Relaxed crystal structures

YbNiBC (P4/nmm), relaxed in r2SCAN:
{"group": "P4/nmm", "origin": 2, "cell": {"a": 3.515, "c": 7.558}, "sites": [["Ni", "2a", 0.75, 0.25, 0], ["B", "2c", 0.25, 0.25, 0.147], ["C", "2c", 0.25, 0.25, 0.3429], ["Yb", "2c", 0.25, 0.25, 0.663]]}

YbNiPH (P4/nmm), relaxed in r2SCAN:
{"group": "P4/nmm", "origin": 2, "cell": {"a": 3.766, "c": 7.318}, "sites": [["Ni", "2a", 0.75, 0.25, 0], ["P", "2c", 0.25, 0.25, 0.1663], ["Yb", "2c", 0.25, 0.25, 0.6627], ["H", "2b", 0.75, 0.25, 0.5]]}

YbNiPF (P4/nmm), relaxed in r2SCAN:
{"group": "P4/nmm", "origin": 2, "cell": {"a": 3.797, "c": 7.886}, "sites": [["Ni", "2a", 0.75, 0.25, 0], ["P", "2c", 0.25, 0.25, 0.1489], ["Yb", "2c", 0.25, 0.25, 0.6813], ["F", "2b", 0.75, 0.25, 0.5]]}

YbNiSiF (P4/nmm), relaxed in r2SCAN:
{"group": "P4/nmm", "origin": 2, "cell": {"a": 3.876, "c": 7.964}, "sites": [["Ni", "2a", 0.75, 0.25, 0], ["Si", "2c", 0.25, 0.25, 0.1423], ["Yb", "2c", 0.25, 0.25, 0.6746], ["F", "2b", 0.75, 0.25, 0.5]]}

YbNiGeF (P4/nmm), relaxed in r2SCAN:
{"group": "P4/nmm", "origin": 2, "cell": {"a": 3.925, "c": 8.004}, "sites": [["Ni", "2a", 0.75, 0.25, 0], ["Ge", "2c", 0.25, 0.25, 0.1536], ["Yb", "2c", 0.25, 0.25, 0.6716], ["F", "2b", 0.75, 0.25, 0.5]]}

YbNi2Ge2 (I4/mmm), relaxed in r2SCAN:
{"group": "I4/mmm", "cell": {"a": 4.018, "c": 9.856}, "sites": [["Yb", "2a", 0, 0, 0], ["Ni", "4d", 0, 0.5, 0.25], ["Ge", "4e", 0, 0, 0.3705]]}

BaYbNi2P2 (P-3m1), relaxed in r2SCAN:
{"group": "P-3m1", "cell": {"a": 3.9, "c": 8.745}, "sites": [["Yb", "1a", 0, 0, 0], ["Ba", "1b", 0, 0, 0.5], ["Ni", "2d", "1/3", "2/3", 0.2226], ["P", "2d", "1/3", "2/3", 0.7814]]}

YbNiN (P42/mmc), relaxed in r2SCAN:
{"group": "P4_2/mmc", "cell": {"a": 3.544, "c": 6.663}, "sites": [["Yb", "2e", 0, 0, 0.25], ["Ni", "2b", 0.5, 0.5, 0], ["N", "2c", 0, 0.5, 0]]}

SrYbNi2N2 (P-4m2), relaxed in r2SCAN:
{"group": "P-4m2", "cell": {"a": 3.587, "c": 7.129}, "sites": [["Yb", "1a", 0, 0, 0], ["Sr", "1d", 0, 0, 0.5], ["Ni", "2f", 0.5, 0.5, 0.2218], ["N", "2g", 0, 0.5, 0.2203]]}
